Relaxed structures from a DFT study of the reaction O-SiH2I* + H → O-SiHI* + H2 (hydrogen abstraction by a radical; following O-H* + SiH2I2 → O-SiH2I* + HI; the grafted Si is bonded to one O of the surface) on α-cristobalite SiO2(101) with 4.9 single silanols per nm²

They can include metastable forms, forms that only their symmetry keeps from distorting, and reference structures, such as a clean host or a free molecule. Many lattices were held, and may come from another functional. Learned potentials proposed many of the starting structures, and made any amorphous part.

A slab (17 H, 1 I, 64 O and 33 Si atoms), relaxed in r2SCAN+rVV10 with the first 40 atoms held:
115
Lattice="12.8567 0 0 -2.0524 12.6918 0 0 0 22.5" pbc="T T F"
H 7.08 2.814 6
H 3.353 5.987 6
H -0.375 9.16 6
H 8.755 12.333 6
H 1.73 0.184 6.474
H 10.859 3.357 6.474
H 7.132 6.53 6.474
H 3.405 9.703 6.474
O 5.86 1.102 7.332
O 2.133 4.275 7.332
O 11.262 7.448 7.332
O 7.535 10.621 7.332
Si 6.589 2.542 7.355
Si 2.862 5.715 7.355
Si -0.866 8.888 7.355
Si 8.264 12.061 7.355
Si 2.254 0.295 7.843
O 9.267 0.518 7.774
Si 11.383 3.467 7.843
O 5.539 3.691 7.774
Si 7.656 6.64 7.843
O 1.812 6.864 7.774
Si 3.929 9.813 7.843
O 10.941 10.037 7.774
O 0 2.816 7.898
O 9.129 5.989 7.898
O 5.402 9.162 7.898
O 1.675 12.335 7.898
Si 5.232 0.017 8.345
O 2.383 1.84 8.29
Si 1.505 3.19 8.345
O 11.512 5.013 8.29
Si 10.634 6.363 8.345
O 7.785 8.186 8.29
Si 6.907 9.536 8.345
O 4.058 11.358 8.29
O 7.806 2.577 8.414
O 4.078 5.75 8.414
O 0.351 8.923 8.414
O 9.481 12.096 8.414
Si 9.109 1.722 8.85
Si 10.774 11.237 8.848
O 10.41 2.679 8.865
Si 5.378 4.891 8.852
O 6.68 5.848 8.865
Si 1.651 8.065 8.857
O 2.953 9.022 8.866
O -0.773 12.186 8.869
O 5.251 0.632 9.841
O 1.537 3.831 9.823
O 10.674 7.015 9.818
O 6.919 10.171 9.828
O 5.191 4.301 10.345
O 10.51 10.661 10.333
O 8.942 1.155 10.353
O 1.468 7.502 10.363
O 0.131 2.123 11.234
O 9.203 5.341 11.196
Si 9.992 6.754 11.25
Si 4.597 0.393 11.297
Si 0.879 3.561 11.266
O 5.456 8.536 11.275
Si 6.261 9.941 11.28
O 1.744 11.675 11.273
O 3.594 1.61 11.642
O -0.165 4.747 11.602
O 8.968 7.954 11.584
O 5.268 11.169 11.616
Si 9.431 1.384 11.881
Si 5.679 4.526 11.875
Si 1.926 7.687 11.908
Si 11.033 10.827 11.853
O -0.358 10.165 11.974
O 10.896 0.762 12.142
O 7.154 3.919 12.118
O 5.79 6.096 12.225
O 3.404 7.095 12.162
O 9.553 2.951 12.253
O 2.006 9.247 12.333
Si 1.148 10.615 12.341
O -1.663 12.382 12.264
O 5.754 0.397 12.431
Si 12.455 1.094 12.378
O 2.039 3.603 12.393
Si 8.697 4.315 12.352
O 11.147 6.753 12.383
Si 4.954 7.468 12.396
O 7.435 9.948 12.391
Si -0.396 5.877 12.742
Si 8.736 9.06 12.747
O 8.362 0.63 12.826
Si 3.364 2.753 12.771
O 4.64 3.745 12.839
O 0.878 6.87 12.835
O 10.018 10.046 12.844
Si 5.07 12.293 12.765
O -0.151 1.777 13.837
O 8.917 5.031 13.803
O 1.249 11.393 13.766
O 5.185 8.089 13.88
H 0.762 1.745 14.161
O 2.999 2.09 14.21
H 9.818 4.974 14.155
O -0.756 5.16 14.16
H 8.687 7.4 14.25
H 6.106 8.155 14.173
O 8.386 8.313 14.15
O 4.963 11.578 14.204
H -0.384 4.285 14.321
H 3.556 1.381 14.559
H 1.034 10.936 14.583
H 3.209 9.869 14.993
Si 4.205 10.856 15.434
H 5.204 10.292 16.354
I 2.965 12.57 16.711

A slab (17 H, 1 I, 64 O and 33 Si atoms), relaxed in r2SCAN+rVV10 with the first 40 atoms held:
115
Lattice="12.8567 0 0 -2.0524 12.6918 0 0 0 22.5" pbc="T T F"
H 7.08 2.814 6
H 3.353 5.987 6
H -0.375 9.16 6
H 8.755 12.333 6
H 1.73 0.184 6.474
H 10.859 3.357 6.474
H 7.132 6.53 6.474
H 3.405 9.703 6.474
O 5.86 1.102 7.332
O 2.133 4.275 7.332
O 11.262 7.448 7.332
O 7.535 10.621 7.332
Si 6.589 2.542 7.355
Si 2.862 5.715 7.355
Si -0.866 8.888 7.355
Si 8.264 12.061 7.355
Si 2.254 0.295 7.843
O 9.267 0.518 7.774
Si 11.383 3.467 7.843
O 5.539 3.691 7.774
Si 7.656 6.64 7.843
O 1.812 6.864 7.774
Si 3.929 9.813 7.843
O 10.941 10.037 7.774
O 0 2.816 7.898
O 9.129 5.989 7.898
O 5.402 9.162 7.898
O 1.675 12.335 7.898
Si 5.232 0.017 8.345
O 2.383 1.84 8.29
Si 1.505 3.19 8.345
O 11.512 5.013 8.29
Si 10.634 6.363 8.345
O 7.785 8.186 8.29
Si 6.907 9.536 8.345
O 4.058 11.358 8.29
O 7.806 2.577 8.414
O 4.078 5.75 8.414
O 0.351 8.923 8.414
O 9.481 12.096 8.414
Si 10.776 11.238 8.849
Si 9.107 1.72 8.853
O 10.409 2.676 8.865
Si 5.38 4.894 8.853
O 6.682 5.849 8.865
Si 1.65 8.064 8.853
O 2.952 9.022 8.867
O -0.772 12.188 8.868
O 5.249 0.628 9.842
O 1.528 3.827 9.827
O 10.668 7.012 9.819
O 6.931 10.182 9.821
O 1.458 7.481 10.348
O 10.53 10.665 10.338
O 8.926 1.148 10.353
O 5.198 4.328 10.356
O 0.115 2.125 11.24
O 9.226 5.325 11.214
O 5.465 8.517 11.217
Si 4.611 0.406 11.306
Si 0.867 3.561 11.27
Si 9.997 6.749 11.257
Si 6.26 9.93 11.262
O 1.741 11.696 11.311
O 3.611 1.631 11.639
O -0.173 4.748 11.614
O 8.964 7.941 11.595
O 5.247 11.136 11.61
Si 9.411 1.355 11.886
Si 5.688 4.548 11.887
Si 1.933 7.669 11.885
Si 11.039 10.835 11.863
O -0.346 10.186 11.999
O 10.884 0.738 12.124
O 7.157 3.932 12.132
O 3.414 7.08 12.122
O 9.534 2.92 12.266
O 5.805 6.114 12.265
O 2.031 9.235 12.281
Si 1.17 10.598 12.348
O -1.661 12.391 12.275
O 5.773 0.411 12.429
Si 12.434 1.092 12.378
O 2.03 3.6 12.395
Si 8.707 4.301 12.367
O 11.158 6.769 12.385
Si 4.955 7.483 12.364
O 7.419 9.929 12.39
Si -0.392 5.888 12.75
Si 8.734 9.059 12.748
O 8.358 0.581 12.833
Si 3.369 2.773 12.763
O 4.636 3.774 12.842
O 0.897 6.861 12.828
O 10.007 10.053 12.83
Si 5.056 12.248 12.78
O -0.198 1.778 13.839
O 8.937 5.008 13.82
O 5.158 8.193 13.82
O 1.304 11.226 13.842
H 0.7 1.721 14.194
O 3.023 2.103 14.208
H 9.843 4.961 14.162
O -0.762 5.181 14.17
H 6.059 8.164 14.175
O 8.387 8.328 14.161
O 4.851 11.535 14.219
H 8.729 7.435 14.293
H 4.923 10.573 14.253
H -0.37 4.32 14.356
H 3.636 1.451 14.56
Si 1.467 10.587 15.339
H 2.662 9.727 15.422
I -0.477 9.195 15.847
H 1.504 11.71 16.295

A slab (17 H, 1 I, 64 O and 33 Si atoms), relaxed in r2SCAN+rVV10 with the first 40 atoms held:
115
Lattice="12.8567 0 0 -2.0524 12.6918 0 0 0 22.5" pbc="T T F"
H 7.08 2.814 6
H 3.353 5.987 6
H -0.375 9.16 6
H 8.755 12.333 6
H 1.73 0.184 6.474
H 10.859 3.357 6.474
H 7.132 6.53 6.474
H 3.405 9.703 6.474
O 5.86 1.102 7.332
O 2.133 4.275 7.332
O 11.262 7.448 7.332
O 7.535 10.621 7.332
Si 6.589 2.542 7.355
Si 2.862 5.715 7.355
Si -0.866 8.888 7.355
Si 8.264 12.061 7.355
Si 2.254 0.294 7.843
O 9.266 0.518 7.774
Si 11.383 3.467 7.843
O 5.539 3.691 7.774
Si 7.656 6.64 7.843
O 1.812 6.864 7.774
Si 3.929 9.813 7.843
O 10.942 10.037 7.774
O 0 2.816 7.898
O 9.129 5.989 7.898
O 5.402 9.162 7.898
O 1.675 12.335 7.898
Si 5.232 0.017 8.345
O 2.383 1.84 8.29
Si 1.505 3.19 8.345
O 11.512 5.013 8.29
Si 10.634 6.363 8.345
O 7.785 8.186 8.29
Si 6.907 9.536 8.345
O 4.058 11.358 8.29
O 7.806 2.577 8.414
O 4.078 5.75 8.414
O 0.351 8.923 8.414
O 9.48 12.096 8.414
Si 10.774 11.237 8.848
Si 9.109 1.721 8.851
O 10.409 2.679 8.865
Si 5.378 4.892 8.853
O 6.68 5.849 8.865
Si 1.651 8.066 8.856
O 2.953 9.022 8.867
O -0.773 12.186 8.869
O 5.247 0.632 9.842
O 1.533 3.835 9.822
O 10.672 7.019 9.816
O 6.918 10.17 9.828
O 5.194 4.303 10.346
O 10.518 10.657 10.333
O 8.945 1.151 10.352
O 1.466 7.501 10.361
O 0.127 2.133 11.238
O 9.198 5.351 11.197
Si 9.989 6.763 11.248
Si 4.599 0.404 11.302
Si 0.876 3.57 11.266
O 5.452 8.547 11.285
Si 6.261 9.949 11.282
O 1.747 11.686 11.294
O 3.597 1.623 11.643
O -0.167 4.758 11.603
O 8.968 7.964 11.584
O 5.274 11.183 11.613
Si 9.436 1.389 11.878
Si 5.681 4.533 11.875
Si 1.929 7.688 11.904
Si 11.039 10.83 11.852
O -0.352 10.167 11.984
O 10.898 0.764 12.146
O 7.155 3.923 12.124
O 9.557 2.958 12.24
O 5.795 6.104 12.219
O 3.404 7.088 12.153
O 2.016 9.248 12.324
O -1.657 12.387 12.251
O 5.762 0.415 12.43
Si 12.458 1.097 12.378
O 2.038 3.615 12.389
Si 8.699 4.32 12.351
O 11.145 6.763 12.381
Si 4.951 7.47 12.398
O 7.437 9.958 12.393
Si 1.155 10.614 12.351
Si -0.399 5.89 12.741
Si 8.738 9.07 12.748
O 8.368 0.64 12.828
Si 3.363 2.767 12.771
O 4.64 3.757 12.841
O 0.878 6.879 12.835
O 10.021 10.055 12.844
Si 5.074 12.305 12.761
O -0.142 1.767 13.841
O 8.927 5.028 13.804
O 1.264 11.367 13.79
O 5.165 8.08 13.888
H 9.832 4.978 14.147
H 0.774 1.742 14.158
O 2.989 2.111 14.21
O -0.768 5.181 14.161
H 6.083 8.166 14.183
O 8.39 8.325 14.153
O 4.958 11.584 14.196
H 8.691 7.413 14.254
H -0.363 4.327 14.353
H 3.58 1.453 14.602
H 1.006 10.899 14.588
H 3.231 9.98 15.216
Si 4.232 11.016 15.519
H 5.255 10.551 16.47
I 5.084 0.169 16.641

A slab (18 H, 1 I, 64 O and 33 Si atoms, net moment 1 μB), relaxed in r2SCAN+rVV10 with the first 40 atoms held:
116
Lattice="12.8567 0 0 -2.0524 12.6918 0 0 0 25" pbc="T T F"
H 7.08 2.814 6
H 3.353 5.987 6
H -0.375 9.16 6
H 8.755 12.333 6
H 1.73 0.184 6.474
H 10.859 3.357 6.474
H 7.132 6.53 6.474
H 3.405 9.703 6.474
O 5.86 1.102 7.332
O 2.133 4.275 7.332
O 11.262 7.448 7.332
O 7.535 10.621 7.332
Si 6.589 2.542 7.355
Si 2.862 5.715 7.355
Si -0.866 8.888 7.355
Si 8.264 12.061 7.355
Si 2.254 0.294 7.843
O 9.266 0.518 7.774
Si 11.383 3.467 7.843
O 5.539 3.691 7.774
Si 7.656 6.64 7.843
O 1.812 6.864 7.774
Si 3.929 9.813 7.843
O 10.942 10.037 7.774
O 0 2.816 7.898
O 9.129 5.989 7.898
O 5.402 9.162 7.898
O 1.675 12.335 7.898
Si 5.232 0.017 8.345
O 2.383 1.84 8.29
Si 1.505 3.19 8.345
O 11.512 5.013 8.29
Si 10.634 6.363 8.345
O 7.785 8.186 8.29
Si 6.907 9.536 8.345
O 4.058 11.358 8.29
O 7.806 2.577 8.414
O 4.078 5.75 8.414
O 0.351 8.923 8.414
O 9.48 12.096 8.414
Si 10.774 11.237 8.848
Si 9.11 1.722 8.85
O 10.41 2.679 8.865
Si 5.379 4.892 8.854
O 6.68 5.849 8.865
Si 1.65 8.065 8.855
O 2.953 9.021 8.867
O -0.772 12.186 8.869
O 5.245 0.626 9.844
O 1.534 3.837 9.82
O 10.672 7.019 9.816
O 6.921 10.168 9.829
O 10.515 10.66 10.333
O 8.946 1.153 10.353
O 5.196 4.311 10.351
O 1.455 7.494 10.355
O 0.14 2.123 11.233
O 9.203 5.346 11.196
Si 9.993 6.759 11.249
Si 4.603 0.397 11.308
Si 0.88 3.565 11.265
O 5.462 8.537 11.284
Si 6.268 9.941 11.284
O 1.752 11.678 11.308
O -0.172 4.743 11.607
O 8.971 7.959 11.586
O 5.277 11.173 11.617
O 3.601 1.616 11.652
Si 9.444 1.388 11.877
Si 5.685 4.533 11.881
Si 1.928 7.675 11.895
Si 11.044 10.828 11.851
O -0.349 10.161 11.972
O 10.907 0.763 12.136
O 7.16 3.922 12.124
O 3.405 7.074 12.122
O 9.562 2.955 12.245
O 5.798 6.102 12.241
O 2.018 9.233 12.32
O -1.65 12.382 12.259
O 5.77 0.408 12.432
Si 12.466 1.093 12.376
O 2.044 3.614 12.385
Si 8.704 4.317 12.353
O 11.151 6.759 12.38
Si 4.945 7.466 12.395
O 7.442 9.95 12.396
Si 1.157 10.599 12.356
Si -0.397 5.881 12.741
O 8.379 0.634 12.827
Si 3.366 2.766 12.775
O 4.645 3.753 12.844
O 0.887 6.859 12.83
Si 8.745 9.064 12.751
O 10.027 10.051 12.844
Si 5.085 12.301 12.76
O -0.141 1.771 13.837
O 8.93 5.029 13.805
O 1.261 11.333 13.804
O 5.117 8.093 13.884
H 0.773 1.742 14.162
O 2.983 2.117 14.214
H 9.835 4.98 14.15
O -0.765 5.175 14.164
H 6.024 8.192 14.205
O 8.411 8.322 14.16
O 4.982 11.584 14.204
H 8.698 7.404 14.255
H -0.368 4.316 14.351
H 3.58 1.477 14.627
H 1.018 10.837 14.591
H -0.914 8.97 14.687
H -0.381 8.579 15.035
Si 4.113 10.996 15.44
H 5.068 10.375 16.398
I 5.083 0.192 16.639

A slab (16 H, 1 I, 64 O and 33 Si atoms, net moment 1 μB), relaxed in r2SCAN+rVV10 with the first 40 atoms held:
114
Lattice="12.8567 0 0 -2.0524 12.6918 0 0 0 25" pbc="T T F"
H 7.08 2.814 6
H 3.353 5.987 6
H -0.375 9.16 6
H 8.755 12.333 6
H 1.73 0.184 6.474
H 10.859 3.357 6.474
H 7.132 6.53 6.474
H 3.405 9.703 6.474
O 5.86 1.102 7.332
O 2.133 4.275 7.332
O 11.262 7.448 7.332
O 7.535 10.621 7.332
Si 6.589 2.542 7.355
Si 2.862 5.715 7.355
Si -0.866 8.888 7.355
Si 8.264 12.061 7.355
Si 2.254 0.294 7.843
O 9.266 0.518 7.774
Si 11.383 3.467 7.843
O 5.539 3.691 7.774
Si 7.656 6.64 7.843
O 1.812 6.864 7.774
Si 3.929 9.813 7.843
O 10.942 10.037 7.774
O 0 2.816 7.898
O 9.129 5.989 7.898
O 5.402 9.162 7.898
O 1.675 12.335 7.898
Si 5.232 0.017 8.345
O 2.383 1.84 8.29
Si 1.505 3.19 8.345
O 11.512 5.013 8.29
Si 10.634 6.363 8.345
O 7.785 8.186 8.29
Si 6.907 9.536 8.345
O 4.058 11.358 8.29
O 7.806 2.577 8.414
O 4.078 5.75 8.414
O 0.351 8.923 8.414
O 9.48 12.096 8.414
Si 9.11 1.721 8.848
Si 10.774 11.237 8.848
O 10.409 2.679 8.863
Si 5.378 4.891 8.853
O 6.68 5.848 8.864
Si 1.651 8.064 8.856
O 2.953 9.021 8.866
O -0.774 12.186 8.867
O 5.256 0.63 9.841
O 1.538 3.833 9.823
O 10.667 7.018 9.817
O 6.917 10.17 9.828
O 8.946 1.142 10.345
O 5.195 4.3 10.345
O 10.514 10.656 10.33
O 1.467 7.484 10.354
O 0.133 2.123 11.226
O 9.197 5.346 11.195
Si 4.606 0.386 11.297
Si 0.883 3.559 11.267
Si 9.989 6.757 11.252
O 5.468 8.523 11.27
Si 6.262 9.935 11.281
O 1.751 11.67 11.271
O 3.598 1.601 11.64
O -0.161 4.743 11.608
O 8.973 7.96 11.6
O 5.265 11.158 11.625
Si 11.046 10.827 11.847
Si 9.444 1.378 11.869
Si 5.687 4.516 11.875
Si 1.934 7.672 11.896
O -0.347 10.158 11.965
O 10.907 0.752 12.129
O 7.162 3.905 12.112
O 3.41 7.074 12.144
O 9.568 2.948 12.223
O 5.799 6.086 12.231
O -1.642 12.383 12.244
Si 8.705 4.306 12.345
O 2.022 9.234 12.306
Si 1.162 10.6 12.332
O 5.762 0.394 12.433
Si 12.465 1.089 12.369
O 2.045 3.593 12.392
O 11.15 6.751 12.379
Si 4.957 7.455 12.387
O 7.435 9.951 12.395
Si -0.394 5.879 12.742
O 8.374 0.629 12.816
Si 3.37 2.742 12.769
O 4.647 3.733 12.836
O 0.885 6.864 12.83
Si 8.742 9.074 12.754
O 10.025 10.059 12.841
Si 5.082 12.294 12.765
O -0.142 1.763 13.83
O 8.932 5 13.802
O 1.274 11.356 13.767
O 5.164 8.089 13.871
H 9.836 4.947 14.149
H 0.77 1.726 14.159
O 3.006 2.077 14.207
O -0.764 5.176 14.164
H 6.079 8.168 14.178
O 8.392 8.352 14.17
O 4.986 11.602 14.221
H 8.742 7.465 14.319
H -0.34 4.337 14.375
H 3.569 1.376 14.56
H 1.117 10.873 14.583
Si 4.181 10.765 15.357
H 5.197 10.139 16.244
I 2.894 12.35 16.775

A slab (16 H, 1 I, 64 O and 33 Si atoms, net moment 1 μB), relaxed in r2SCAN+rVV10 with the first 40 atoms held:
114
Lattice="12.8567 0 0 -2.0524 12.6918 0 0 0 25" pbc="T T F"
H 7.08 2.814 6
H 3.353 5.987 6
H -0.375 9.16 6
H 8.755 12.333 6
H 1.73 0.184 6.474
H 10.859 3.357 6.474
H 7.132 6.53 6.474
H 3.405 9.703 6.474
O 5.86 1.102 7.332
O 2.133 4.275 7.332
O 11.262 7.448 7.332
O 7.535 10.621 7.332
Si 6.589 2.542 7.355
Si 2.862 5.715 7.355
Si -0.866 8.888 7.355
Si 8.264 12.061 7.355
Si 2.254 0.294 7.843
O 9.266 0.518 7.774
Si 11.383 3.467 7.843
O 5.539 3.691 7.774
Si 7.656 6.64 7.843
O 1.812 6.864 7.774
Si 3.929 9.813 7.843
O 10.942 10.037 7.774
O 0 2.816 7.898
O 9.129 5.989 7.898
O 5.402 9.162 7.898
O 1.675 12.335 7.898
Si 5.232 0.017 8.345
O 2.383 1.84 8.29
Si 1.505 3.19 8.345
O 11.512 5.013 8.29
Si 10.634 6.363 8.345
O 7.785 8.186 8.29
Si 6.907 9.536 8.345
O 4.058 11.358 8.29
O 7.806 2.577 8.414
O 4.078 5.75 8.414
O 0.351 8.923 8.414
O 9.48 12.096 8.414
Si 9.103 1.72 8.845
O 10.41 2.671 8.866
Si 5.38 4.892 8.852
O 6.681 5.85 8.864
Si 1.65 8.066 8.859
O 2.954 9.019 8.864
Si 10.776 11.238 8.852
O -0.773 12.189 8.867
O 5.266 0.644 9.828
O 1.547 3.8 9.84
O 10.679 7.017 9.816
O 6.92 10.172 9.829
O 8.881 1.144 10.334
O 5.214 4.302 10.347
O 10.543 10.677 10.349
O 1.454 7.517 10.367
O 9.271 5.297 11.194
Si 4.628 0.388 11.281
O 0.144 2.116 11.29
Si 0.923 3.537 11.302
Si 10.026 6.729 11.257
O 5.505 8.511 11.284
Si 6.292 9.923 11.294
O 1.797 11.661 11.281
O 3.594 1.589 11.608
O -0.108 4.733 11.64
O 8.982 7.904 11.612
O 5.289 11.135 11.659
Si 9.433 1.335 11.84
Si 5.729 4.523 11.868
Si 1.954 7.686 11.903
Si 11.075 10.814 11.87
O 10.892 0.658 11.976
O -0.3 10.195 11.983
O 7.203 3.907 12.099
O 3.427 7.057 12.082
O 9.596 2.894 12.234
O 5.827 6.086 12.238
Si 8.754 4.269 12.343
O 2.057 9.238 12.349
O -1.663 12.364 12.34
O 5.802 0.433 12.392
Si 12.409 1.055 12.357
O 2.089 3.549 12.426
O 11.192 6.742 12.377
Si 4.962 7.447 12.389
O 7.481 9.931 12.389
Si 1.213 10.611 12.378
O 8.405 0.59 12.836
Si 3.438 2.717 12.758
O 4.694 3.73 12.831
Si -0.351 5.88 12.759
O 0.922 6.868 12.846
Si 8.771 9.032 12.76
O 10.066 10.002 12.839
Si 5.082 12.288 12.772
O 12.535 1.795 13.807
O 8.979 4.966 13.801
O 5.083 8.055 13.883
O 1.346 11.251 13.866
H 1.137 12.186 13.992
H 9.885 4.93 14.143
O 3.288 1.919 14.172
O -0.725 5.179 14.184
H 5.964 8.256 14.222
O 8.428 8.321 14.18
O 4.873 11.61 14.222
H 8.722 7.411 14.306
H -0.299 4.336 14.379
H 12.49 1.247 14.594
H 3.799 2.227 14.923
Si 4.066 11.791 15.629
H 3.774 10.439 16.165
I 7.581 0.252 17.245

A slab (16 H, 1 I, 64 O and 33 Si atoms, net moment 1 μB), relaxed in r2SCAN+rVV10 with the first 40 atoms held:
114
Lattice="12.8567 0 0 -2.0524 12.6918 0 0 0 25" pbc="T T F"
H 7.08 2.814 6
H 3.353 5.987 6
H -0.375 9.16 6
H 8.755 12.333 6
H 1.73 0.184 6.474
H 10.859 3.357 6.474
H 7.132 6.53 6.474
H 3.405 9.703 6.474
O 5.86 1.102 7.332
O 2.133 4.275 7.332
O 11.262 7.448 7.332
O 7.535 10.621 7.332
Si 6.589 2.542 7.355
Si 2.862 5.715 7.355
Si -0.866 8.888 7.355
Si 8.264 12.061 7.355
Si 2.254 0.294 7.843
O 9.266 0.518 7.774
Si 11.383 3.467 7.843
O 5.539 3.691 7.774
Si 7.656 6.64 7.843
O 1.812 6.864 7.774
Si 3.929 9.813 7.843
O 10.942 10.037 7.774
O 0 2.816 7.898
O 9.129 5.989 7.898
O 5.402 9.162 7.898
O 1.675 12.335 7.898
Si 5.232 0.017 8.345
O 2.383 1.84 8.29
Si 1.505 3.19 8.345
O 11.512 5.013 8.29
Si 10.634 6.363 8.345
O 7.785 8.186 8.29
Si 6.907 9.536 8.345
O 4.058 11.358 8.29
O 7.806 2.577 8.414
O 4.078 5.75 8.414
O 0.351 8.923 8.414
O 9.48 12.096 8.414
Si 9.104 1.721 8.844
O 10.41 2.671 8.866
Si 5.381 4.893 8.851
O 6.681 5.85 8.864
Si 1.65 8.066 8.859
O 2.954 9.019 8.864
Si 10.777 11.238 8.853
O -0.773 12.19 8.867
O 5.271 0.64 9.831
O 1.55 3.795 9.843
O 10.679 7.018 9.816
O 6.928 10.171 9.828
O 8.883 1.143 10.333
O 5.217 4.301 10.345
O 1.455 7.516 10.367
O 10.551 10.674 10.35
O 9.287 5.286 11.193
Si 4.639 0.376 11.286
O 0.152 2.104 11.289
Si 0.93 3.525 11.305
Si 10.034 6.722 11.259
O 5.517 8.503 11.279
Si 6.3 9.918 11.291
O 1.811 11.647 11.279
O 3.603 1.573 11.621
O 8.984 7.89 11.623
O -0.101 4.718 11.65
O 5.293 11.127 11.652
Si 9.44 1.325 11.838
Si 5.739 4.517 11.864
Si 1.963 7.678 11.901
Si 11.084 10.806 11.872
O 10.899 0.647 11.968
O -0.29 10.191 11.989
O 7.214 3.9 12.09
O 3.438 7.051 12.07
O 9.604 2.883 12.237
O 5.837 6.079 12.238
Si 8.764 4.26 12.341
O -1.655 12.355 12.346
O 5.809 0.417 12.403
Si 12.415 1.045 12.356
O 2.097 3.532 12.431
O 11.206 6.738 12.373
Si 4.973 7.44 12.383
O 2.065 9.227 12.356
O 7.489 9.926 12.387
Si 1.225 10.603 12.381
O 8.413 0.578 12.833
Si 3.451 2.709 12.765
O 4.709 3.72 12.828
Si -0.343 5.872 12.762
O 0.936 6.854 12.845
Si 8.777 9.025 12.763
O 10.076 9.99 12.838
Si 5.092 12.272 12.775
O 12.535 1.783 13.807
O 8.984 4.956 13.799
O 5.091 8.051 13.876
O 1.369 11.248 13.866
H 1.153 12.181 13.994
H 9.889 4.921 14.144
O 3.305 1.936 14.194
O -0.724 5.18 14.189
H 5.973 8.242 14.22
O 8.429 8.325 14.187
O 4.905 11.584 14.218
H 8.728 7.418 14.322
H -0.29 4.344 14.397
H 12.51 1.231 14.592
H 3.9 2.199 14.901
Si 4.107 11.499 15.637
H 3.562 10.13 15.806
I 5.72 11.887 17.456

A slab (16 H, 1 I, 64 O and 33 Si atoms, net moment 1 μB), relaxed in r2SCAN+rVV10 with the first 40 atoms held:
114
Lattice="12.8567 0 0 -2.0524 12.6918 0 0 0 25" pbc="T T F"
H 7.08 2.814 6
H 3.353 5.987 6
H -0.375 9.16 6
H 8.755 12.333 6
H 1.73 0.184 6.474
H 10.859 3.357 6.474
H 7.132 6.53 6.474
H 3.405 9.703 6.474
O 5.86 1.102 7.332
O 2.133 4.275 7.332
O 11.262 7.448 7.332
O 7.535 10.621 7.332
Si 6.589 2.542 7.355
Si 2.862 5.715 7.355
Si -0.866 8.888 7.355
Si 8.264 12.061 7.355
Si 2.254 0.294 7.843
O 9.266 0.518 7.774
Si 11.383 3.467 7.843
O 5.539 3.691 7.774
Si 7.656 6.64 7.843
O 1.812 6.864 7.774
Si 3.929 9.813 7.843
O 10.942 10.037 7.774
O 0 2.816 7.898
O 9.129 5.989 7.898
O 5.402 9.162 7.898
O 1.675 12.335 7.898
Si 5.232 0.017 8.345
O 2.383 1.84 8.29
Si 1.505 3.19 8.345
O 11.512 5.013 8.29
Si 10.634 6.363 8.345
O 7.785 8.186 8.29
Si 6.907 9.536 8.345
O 4.058 11.358 8.29
O 7.806 2.577 8.414
O 4.078 5.75 8.414
O 0.351 8.923 8.414
O 9.48 12.096 8.414
Si 10.775 11.237 8.849
Si 9.11 1.722 8.85
O 10.41 2.678 8.864
Si 5.379 4.892 8.853
O 6.68 5.849 8.865
Si 1.651 8.065 8.855
O 2.953 9.022 8.867
O -0.773 12.187 8.869
O 5.244 0.628 9.844
O 1.534 3.836 9.821
O 10.672 7.019 9.816
O 6.918 10.169 9.828
O 5.195 4.307 10.348
O 10.521 10.659 10.335
O 8.945 1.155 10.353
O 1.458 7.492 10.355
O 0.135 2.128 11.235
O 9.197 5.35 11.195
Si 9.988 6.762 11.247
Si 4.598 0.404 11.306
Si 0.877 3.569 11.264
O 5.447 8.547 11.282
Si 6.26 9.947 11.282
O 1.742 11.688 11.305
O 3.6 1.627 11.647
O -0.17 4.753 11.601
O 8.967 7.963 11.583
O 5.274 11.183 11.612
Si 9.439 1.392 11.879
Si 5.682 4.538 11.877
Si 1.925 7.679 11.895
Si 11.04 10.83 11.857
O -0.352 10.166 11.991
O 10.902 0.768 12.142
O 7.155 3.926 12.125
O 3.4 7.075 12.134
O 9.558 2.96 12.245
O 5.796 6.109 12.225
O 2.019 9.241 12.309
O -1.656 12.386 12.259
O 5.764 0.413 12.431
Si 12.462 1.098 12.379
O 2.04 3.618 12.386
Si 8.699 4.322 12.352
O 11.144 6.76 12.381
Si 4.941 7.47 12.392
O 7.433 9.953 12.395
Si 1.158 10.606 12.355
Si -0.4 5.885 12.739
Si 8.736 9.067 12.749
O 8.372 0.641 12.828
Si 3.364 2.772 12.774
O 4.64 3.763 12.843
O 0.876 6.874 12.832
O 10.017 10.055 12.844
Si 5.079 12.307 12.758
O -0.142 1.776 13.838
O 8.927 5.034 13.804
O 1.278 11.337 13.804
O 5.129 8.089 13.883
H 0.772 1.746 14.162
O 2.986 2.121 14.213
H 9.831 4.981 14.15
O -0.767 5.174 14.159
H 6.04 8.188 14.193
O 8.393 8.321 14.154
O 4.974 11.585 14.2
H -0.37 4.314 14.342
H 8.686 7.406 14.252
H 3.591 1.494 14.633
H 1.053 10.844 14.598
Si 4.123 10.999 15.449
H 5.092 10.39 16.402
I 5.093 0.193 16.651
